Relaxed structures from a DFT study of the aqueous cleavage of the In-P bond of InCl2(H2O)-PH2 (a cluster model of InP) by acid hydrolysis with H3O⁺; 3 further explicit waters, hydrolysis

They can include metastable forms and fragments. Learned potentials proposed many of the starting structures.

The reactants' complex (2 Cl, 13 H, 1 In, 5 O and 1 P atoms, charge +1, singlet), relaxed in B3LYP-D4 in a continuum of water:
22
pbc="F F F"
O -0.517 -0.358 -1.49
In -2.02 0.618 -0.155
Cl -0.803 2.676 0.394
Cl -1.669 -0.735 1.877
P -4.205 0.696 -1.37
O 2.345 -0.397 0.457
O 0.783 -2.397 -0.224
O 1.638 1.322 -1.385
O 1.275 0.414 2.616
H -0.13 -1.182 -1.099
H 0.261 0.233 -1.645
H -4.858 1.332 -0.277
H -4.554 -0.616 -0.943
H 2.152 0.294 -0.258
H 1.94 -0.038 1.343
H 1.809 -1.218 0.211
H 1.168 -3.15 -0.702
H 0.292 -2.778 0.523
H 1.24 2.118 -0.987
H 2.255 1.632 -2.068
H 0.336 0.152 2.512
H 1.261 1.384 2.67

The products' complex (2 Cl, 13 H, 1 In, 5 O and 1 P atoms, charge +1, singlet), relaxed in B3LYP-D4 in a continuum of water:
22
pbc="F F F"
O 1.107 -2.14 -0.769
In 0.03 -0.364 0.109
Cl -2.137 -0.982 -0.821
Cl -0.06 -1.362 2.338
P -2.92 1.141 3
O 2.123 0.392 0.647
O -0.662 1.71 0.673
O 0.669 0.695 -1.79
O 1.389 -1.391 -3.358
H 1.29 -2.015 -1.737
H 1.967 -2.312 -0.35
H -2.435 0.852 4.299
H -3.597 -0.089 2.811
H 0.909 0.052 -2.507
H 2.443 1.09 0.05
H 2.223 0.747 1.546
H 0.057 2.264 1.025
H -4.054 1.88 3.42
H 0.764 -1.757 -4.006
H -1.357 1.691 1.378
H -0.003 1.291 -2.161
H 2.254 -1.392 -3.799

An intermediate (2 Cl, 13 H, 1 In, 5 O and 1 P atoms, charge +1, singlet), relaxed in B3LYP-D4 in a continuum of water:
22
pbc="F F F"
O 0.277 -0.203 2.423
In 0.333 1.148 0.602
Cl 2.26 2.393 1.517
Cl -1.536 2.544 1.419
P 0.412 2.288 -1.814
O 0.396 -1.735 -2.015
O 1.837 -0.436 -0.119
O -1.922 -1.709 1.984
O -1.163 -0.322 -0.262
H 0.271 0.267 3.273
H -0.526 -0.787 2.419
H 1.461 1.896 -2.667
H 0.548 3.688 -1.802
H 0.427 -1.439 -2.939
H 0.388 -2.705 -2.053
H -1.539 -0.907 0.439
H 2.681 -0.064 -0.422
H 1.474 -0.96 -0.877
H -1.858 -2.676 2.043
H -2.759 -1.475 2.418
H -0.718 2.108 -2.633
H -0.745 -0.914 -0.933
